Relaxed crystal structures

PrZr3F15 (R3m), relaxed in r2SCAN:
{"group": "R3m", "cell": {"a": 12.352, "c": 6.187}, "sites": [["Pr", "3a", 0, 0, 0], ["Zr", "9b", 0.1439, 0.8561, 0.4944], ["F", "9b", 0.0741, 0.9259, 0.2852], ["F", "9b", 0.0794, 0.9206, 0.7341], ["F", "9b", 0.2198, 0.7802, 0.6781], ["F", "18c", 0.0803, 0.3748, 0.271]]}

BiZr3F15 (R3m), relaxed in r2SCAN:
{"group": "R3m", "cell": {"a": 12.319, "c": 6.114}, "sites": [["Bi", "3a", 0, 0, 0], ["Zr", "9b", 0.1437, 0.8563, 0.4938], ["F", "9b", 0.0735, 0.9265, 0.2818], ["F", "9b", 0.0792, 0.9208, 0.7385], ["F", "9b", 0.2195, 0.7805, 0.6802], ["F", "18c", 0.0812, 0.3755, 0.2669]]}

Cs2ZrAsF3 (P3m1), relaxed in r2SCAN:
{"group": "P3m1", "cell": {"a": 6.494, "c": 5.346}, "sites": [["Cs", "1b", "1/3", "2/3", 0.5], ["Cs", "1c", "2/3", "1/3", -0.136], ["Zr", "1a", 0, 0, 0.0648], ["As", "1a", 0, 0, 0.5428], ["F", "3d", 0.1767, 0.8233, 0.0303]]}

Cs14Zr7AsF39 (P3), relaxed in r2SCAN:
{"group": "P3", "cell": {"a": 16.856, "c": 5.137}, "sites": [["Cs", "3d", 0.1892, 0.2374, 0.6614], ["Cs", "3d", 0.4793, 0.0957, 0.66], ["Cs", "1b", "1/3", "2/3", 0.6552], ["Cs", "3d", 0.8028, 0.7545, 0.2778], ["Cs", "3d", 0.5264, 0.9048, 0.2759], ["Cs", "1c", "2/3", "1/3", 0.2748], ["Zr", "1a", 0, 0, 0.1401], ["Zr", "3d", 0.2886, 0.858, -0.0337], ["Zr", "3d", 0.7155, 0.1443, -0.0325], ["As", "1a", 0, 0, 0.6447], ["F", "3d", 0.1033, 0.1311, 0.1518], ["F", "3d", 0.3112, 0.7713, 0.1821], ["F", "3d", 0.3763, 0.9669, 0.1841], ["F", "3d", 0.1818, 0.8366, 0.1912], ["F", "3d", 0.2662, 0.9463, 0.7542], ["F", "3d", 0.2011, 0.7495, 0.749], ["F", "3d", 0.3968, 0.8804, 0.7448], ["F", "3d", 0.7364, 0.0587, 0.1922], ["F", "3d", 0.802, 0.2536, 0.1858], ["F", "3d", 0.6064, 0.1231, 0.1827], ["F", "3d", 0.6945, 0.2313, 0.7465], ["F", "3d", 0.6289, 0.0356, 0.7494], ["F", "3d", 0.8259, 0.1664, 0.7553]]}

Cs10Zr5AsF27 (Cm), relaxed in r2SCAN:
{"group": "Cm", "cell": {"a": 11.039, "b": 31.854, "c": 5.166, "beta": 90.02}, "sites": [["Cs", "2a", 0.333, 0, 0.661], ["Cs", "4b", 0.3423, 0.201, 0.6549], ["Cs", "4b", 0.3394, 0.4001, 0.6576], ["Cs", "2a", 0.658, 0, 0.2784], ["Cs", "4b", 0.676, 0.1994, 0.274], ["Cs", "4b", 0.6767, 0.3968, 0.2759], ["Zr", "2a", 0.0028, 0, 0.1357], ["Zr", "4b", 0.0092, 0.2006, 0.9642], ["Zr", "4b", 0.0044, 0.3994, 0.9636], ["As", "2a", 0.0033, 0, 0.641], ["F", "2a", 0.1855, 0, 0.1488], ["F", "4b", 0.9117, 0.0548, 0.148], ["F", "4b", 0.1616, 0.2009, 0.1813], ["F", "4b", 0.934, 0.2467, 0.1782], ["F", "4b", 0.934, 0.156, 0.1886], ["F", "4b", 0.8571, 0.2004, 0.7476], ["F", "4b", 0.0858, 0.2456, 0.743], ["F", "4b", 0.0858, 0.154, 0.7533], ["F", "4b", 0.1543, 0.3988, 0.1849], ["F", "4b", 0.9286, 0.4441, 0.1875], ["F", "4b", 0.9279, 0.3534, 0.1781], ["F", "4b", 0.8506, 0.3998, 0.7495], ["F", "4b", 0.081, 0.4459, 0.7534], ["F", "4b", 0.0796, 0.3541, 0.7435]]}

Cs12Zr6AsF33 (P1), relaxed in r2SCAN:
{"group": "P1", "cell": {"a": 12.73, "b": 16.869, "c": 5.149, "alpha": 89.99, "beta": 90.01, "gamma": 100.85}, "sites": [["Cs", "1a", 0.0552, 0.2208, 0.661], ["Cs", "1a", 0.5557, 0.2241, 0.6635], ["Cs", "1a", 0.8879, 0.5529, 0.6616], ["Cs", "1a", 0.3886, 0.555, 0.6562], ["Cs", "1a", 0.723, 0.8884, 0.6586], ["Cs", "1a", 0.2209, 0.8882, 0.6589], ["Cs", "1a", 0.9422, 0.7693, 0.2779], ["Cs", "1a", 0.4442, 0.7785, 0.2776], ["Cs", "1a", 0.7719, 0.1143, 0.2781], ["Cs", "1a", 0.2851, 0.1147, 0.2772], ["Cs", "1a", 0.6107, 0.4444, 0.2763], ["Cs", "1a", 0.1106, 0.4425, 0.2787], ["Zr", "1a", -0.0003, -0.0015, 0.1357], ["Zr", "1a", 0.5001, 0.0012, 0.9661], ["Zr", "1a", 0.8324, 0.3332, 0.9694], ["Zr", "1a", 0.3341, 0.3338, 0.9676], ["Zr", "1a", 0.6655, 0.6651, 0.9665], ["Zr", "1a", 0.1663, 0.6643, 0.9672], ["As", "1a", -0.0002, 0.0007, 0.6411], ["F", "1a", 0.1197, 0.9361, 0.1488], ["F", "1a", 0.0306, 0.1205, 0.1489], ["F", "1a", 0.8485, 0.936, 0.1487], ["F", "1a", 0.6008, 0.9518, 0.188], ["F", "1a", 0.5257, 0.1033, 0.1836], ["F", "1a", 0.3748, 0.9519, 0.1882], ["F", "1a", 0.3978, 0.0531, 0.7519], ["F", "1a", 0.4748, 0.9, 0.7494], ["F", "1a", 0.628, 0.0532, 0.7514], ["F", "1a", 0.932, 0.2836, 0.1934], ["F", "1a", 0.8566, 0.435, 0.1846], ["F", "1a", 0.7047, 0.2828, 0.1867], ["F", "1a", 0.7306, 0.3829, 0.7487], ["F", "1a", 0.8066, 0.2303, 0.7569], ["F", "1a", 0.9589, 0.3837, 0.7515], ["F", "1a", 0.4365, 0.2831, 0.1848], ["F", "1a", 0.3607, 0.4353, 0.1838], ["F", "1a", 0.2096, 0.284, 0.1915], ["F", "1a", 0.2325, 0.3842, 0.7503], ["F", "1a", 0.3086, 0.2309, 0.7549], ["F", "1a", 0.4607, 0.3835, 0.7473], ["F", "1a", 0.767, 0.6139, 0.1847], ["F", "1a", 0.6898, 0.7646, 0.1904], ["F", "1a", 0.5385, 0.6137, 0.182], ["F", "1a", 0.5644, 0.7158, 0.7482], ["F", "1a", 0.6417, 0.5641, 0.7469], ["F", "1a", 0.7946, 0.7165, 0.7549], ["F", "1a", 0.2675, 0.6127, 0.1822], ["F", "1a", 0.1916, 0.7638, 0.1914], ["F", "1a", 0.0391, 0.6131, 0.1849], ["F", "1a", 0.0628, 0.7159, 0.7556], ["F", "1a", 0.1398, 0.5636, 0.7466], ["F", "1a", 0.2927, 0.7153, 0.7493]]}

Cs14Zr7AsF39 (P3), relaxed in PBE0:
{"group": "P3", "cell": {"a": 17.081, "c": 5.224}, "sites": [["Cs", "3d", 0.1865, 0.2356, 0.6504], ["Cs", "3d", 0.4814, 0.0957, 0.6614], ["Cs", "1b", "1/3", "2/3", 0.6502], ["Cs", "3d", 0.7988, 0.752, 0.2904], ["Cs", "3d", 0.5273, 0.9047, 0.2823], ["Cs", "1c", "2/3", "1/3", 0.281], ["Zr", "1a", 0, 0, 0.1001], ["Zr", "3d", 0.2897, 0.858, -0.0326], ["Zr", "3d", 0.7172, 0.1447, -0.0293], ["As", "1a", 0, 0, 0.6134], ["F", "3d", 0.0903, 0.1321, 0.1234], ["F", "3d", 0.3137, 0.7736, 0.1776], ["F", "3d", 0.3759, 0.9654, 0.1807], ["F", "3d", 0.1851, 0.8357, 0.1912], ["F", "3d", 0.2666, 0.9444, 0.761], ["F", "3d", 0.2038, 0.7512, 0.7547], ["F", "3d", 0.3961, 0.8812, 0.7479], ["F", "3d", 0.7384, 0.0608, 0.1907], ["F", "3d", 0.8014, 0.2524, 0.1854], ["F", "3d", 0.6096, 0.1237, 0.1814], ["F", "3d", 0.6961, 0.23, 0.7535], ["F", "3d", 0.6321, 0.0378, 0.7567], ["F", "3d", 0.826, 0.1671, 0.7629]]}

Cs12Zr6AsF33 (P1), relaxed in r2SCAN:
{"group": "P1", "cell": {"a": 13.024, "b": 17.487, "c": 4.872, "alpha": 88.7, "beta": 89.06, "gamma": 101.38}, "sites": [["Cs", "1a", 0.0552, 0.2208, 0.661], ["Cs", "1a", 0.5501, 0.2087, 0.6438], ["Cs", "1a", 0.8866, 0.5379, 0.6215], ["Cs", "1a", 0.3877, 0.5381, 0.6201], ["Cs", "1a", 0.719, 0.868, 0.5602], ["Cs", "1a", 0.2323, 0.8662, 0.576], ["Cs", "1a", 0.9398, 0.7428, 0.2046], ["Cs", "1a", 0.4464, 0.7589, 0.1933], ["Cs", "1a", 0.7591, 0.1058, 0.2032], ["Cs", "1a", 0.2782, 0.1018, 0.296], ["Cs", "1a", 0.6079, 0.4301, 0.2264], ["Cs", "1a", 0.1104, 0.4309, 0.2238], ["Zr", "1a", 0.015, -0.0297, -0.0581], ["Zr", "1a", 0.5016, -0.0176, 0.9002], ["Zr", "1a", 0.8287, 0.3225, 0.9311], ["Zr", "1a", 0.3323, 0.3205, 0.9484], ["Zr", "1a", 0.6626, 0.6464, 0.9053], ["Zr", "1a", 0.1688, 0.6461, 0.9067], ["As", "1a", -0.0244, 0.0208, 0.4174], ["F", "1a", 0.0895, 0.8826, 0.0253], ["F", "1a", 0.1641, 0.0271, -0.1436], ["F", "1a", 0.8901, 0.8809, -0.0744], ["F", "1a", 0.6054, 0.9358, 0.1201], ["F", "1a", 0.5185, 0.0799, 0.1264], ["F", "1a", 0.3775, 0.9258, 0.1229], ["F", "1a", 0.4049, 0.0298, 0.6655], ["F", "1a", 0.4832, 0.8852, 0.6727], ["F", "1a", 0.6283, 0.0395, 0.6805], ["F", "1a", 0.9276, 0.2723, 0.1569], ["F", "1a", 0.8543, 0.4205, 0.1506], ["F", "1a", 0.701, 0.2722, 0.1592], ["F", "1a", 0.7306, 0.3721, 0.7028], ["F", "1a", 0.8033, 0.2247, 0.7079], ["F", "1a", 0.9556, 0.3724, 0.7005], ["F", "1a", 0.4311, 0.2705, 0.1748], ["F", "1a", 0.3582, 0.4193, 0.1638], ["F", "1a", 0.2042, 0.2721, 0.1786], ["F", "1a", 0.2341, 0.3703, 0.7179], ["F", "1a", 0.3058, 0.222, 0.7326], ["F", "1a", 0.4583, 0.3687, 0.7132], ["F", "1a", 0.7604, 0.5955, 0.1349], ["F", "1a", 0.6862, 0.7437, 0.1265], ["F", "1a", 0.5361, 0.5964, 0.1366], ["F", "1a", 0.5642, 0.6959, 0.6766], ["F", "1a", 0.6373, 0.5475, 0.6884], ["F", "1a", 0.791, 0.6943, 0.6785], ["F", "1a", 0.2669, 0.5949, 0.1311], ["F", "1a", 0.1974, 0.742, 0.1335], ["F", "1a", 0.0421, 0.595, 0.1389], ["F", "1a", 0.0682, 0.6959, 0.6863], ["F", "1a", 0.1423, 0.5476, 0.6874], ["F", "1a", 0.2951, 0.6961, 0.6742]]}

Rb12Zr6AsF33 (P1), relaxed in r2SCAN:
{"group": "P1", "cell": {"a": 12.431, "b": 16.82, "c": 4.698, "alpha": 88.31, "beta": 89.12, "gamma": 101.57}, "sites": [["Rb", "1a", 0.0552, 0.2208, 0.661], ["Rb", "1a", 0.5525, 0.2036, 0.6424], ["Rb", "1a", 0.8891, 0.5331, 0.6152], ["Rb", "1a", 0.3905, 0.5327, 0.6163], ["Rb", "1a", 0.7281, 0.863, 0.5455], ["Rb", "1a", 0.2371, 0.8597, 0.5807], ["Rb", "1a", 0.9429, 0.7345, 0.1877], ["Rb", "1a", 0.4515, 0.7536, 0.1916], ["Rb", "1a", 0.7589, 0.1026, 0.1922], ["Rb", "1a", 0.278, 0.0988, 0.3105], ["Rb", "1a", 0.61, 0.4258, 0.225], ["Rb", "1a", 0.1135, 0.4268, 0.2221], ["Zr", "1a", 0.0183, -0.0346, -0.0505], ["Zr", "1a", 0.5058, -0.0237, 0.8936], ["Zr", "1a", 0.83, 0.319, 0.93], ["Zr", "1a", 0.3344, 0.3156, 0.9507], ["Zr", "1a", 0.6656, 0.6409, 0.8981], ["Zr", "1a", 0.1729, 0.6405, 0.9025], ["As", "1a", -0.0242, 0.024, 0.4295], ["F", "1a", 0.0929, 0.8718, 0.0325], ["F", "1a", 0.1771, 0.0204, -0.1305], ["F", "1a", 0.8851, 0.8731, -0.0526], ["F", "1a", 0.6206, 0.9359, 0.1248], ["F", "1a", 0.5149, 0.0795, 0.1132], ["F", "1a", 0.3788, 0.9109, 0.1217], ["F", "1a", 0.4008, 0.0163, 0.6356], ["F", "1a", 0.4968, 0.8743, 0.6671], ["F", "1a", 0.635, 0.042, 0.6663], ["F", "1a", 0.9356, 0.2679, 0.1608], ["F", "1a", 0.8562, 0.421, 0.1536], ["F", "1a", 0.6963, 0.265, 0.1647], ["F", "1a", 0.7269, 0.3702, 0.6937], ["F", "1a", 0.8038, 0.2173, 0.7021], ["F", "1a", 0.9628, 0.3716, 0.6899], ["F", "1a", 0.4368, 0.2629, 0.1863], ["F", "1a", 0.3627, 0.4182, 0.1709], ["F", "1a", 0.199, 0.2658, 0.187], ["F", "1a", 0.2315, 0.368, 0.7129], ["F", "1a", 0.3061, 0.2126, 0.7324], ["F", "1a", 0.4667, 0.3657, 0.7076], ["F", "1a", 0.7694, 0.5885, 0.1345], ["F", "1a", 0.6882, 0.7414, 0.1277], ["F", "1a", 0.5339, 0.5871, 0.1381], ["F", "1a", 0.5616, 0.6914, 0.6632], ["F", "1a", 0.6397, 0.5379, 0.677], ["F", "1a", 0.8011, 0.6918, 0.6651], ["F", "1a", 0.2734, 0.5844, 0.1326], ["F", "1a", 0.2063, 0.7387, 0.1404], ["F", "1a", 0.0387, 0.588, 0.1413], ["F", "1a", 0.0681, 0.6941, 0.6773], ["F", "1a", 0.1429, 0.5382, 0.6769], ["F", "1a", 0.3062, 0.6921, 0.6647]]}

Cs8Zr4SbF21 (P1), relaxed in r2SCAN:
{"group": "P1", "cell": {"a": 13.4, "b": 13.407, "c": 4.897, "alpha": 88.17, "beta": 91.49, "gamma": 121.53}, "sites": [["Cs", "1a", 0.165, 0.333, 0.65], ["Cs", "1a", 0.6581, 0.3253, 0.6358], ["Cs", "1a", 0.6538, 0.8183, 0.6229], ["Cs", "1a", 0.1845, 0.8074, 0.561], ["Cs", "1a", 0.8207, 0.6442, 0.2389], ["Cs", "1a", 0.3343, 0.6503, 0.2021], ["Cs", "1a", 0.8106, 0.178, 0.2212], ["Cs", "1a", 0.333, 0.1552, 0.241], ["Zr", "1a", 0.0132, 0.9462, 0.8194], ["Zr", "1a", 0.4994, 0.9868, 0.9016], ["Zr", "1a", 0.9997, 0.4901, 0.9089], ["Zr", "1a", 0.4925, 0.4847, 0.9321], ["Sb", "1a", 0.9819, 0.0367, 0.2828], ["F", "1a", 0.0503, 0.8301, -0.0183], ["F", "1a", 0.1869, 0.0379, 0.7516], ["F", "1a", 0.8584, 0.7978, 0.7468], ["F", "1a", 0.5729, 0.9162, 0.142], ["F", "1a", 0.566, 0.1351, 0.1195], ["F", "1a", 0.3489, 0.9046, 0.1086], ["F", "1a", 0.4317, 0.0573, 0.6482], ["F", "1a", 0.4304, 0.8387, 0.6812], ["F", "1a", 0.6522, 0.0685, 0.6962], ["F", "1a", 0.0638, 0.4075, 0.1404], ["F", "1a", 0.0923, 0.6344, 0.128], ["F", "1a", 0.8516, 0.4252, 0.1316], ["F", "1a", 0.9352, 0.5688, 0.6717], ["F", "1a", 0.9121, 0.3399, 0.6969], ["F", "1a", 0.1462, 0.5541, 0.6814], ["F", "1a", 0.5629, 0.4088, 0.1656], ["F", "1a", 0.573, 0.6349, 0.1438], ["F", "1a", 0.3454, 0.4151, 0.1575], ["F", "1a", 0.4224, 0.5612, 0.6984], ["F", "1a", 0.4107, 0.3357, 0.7186], ["F", "1a", 0.6366, 0.5499, 0.703]]}
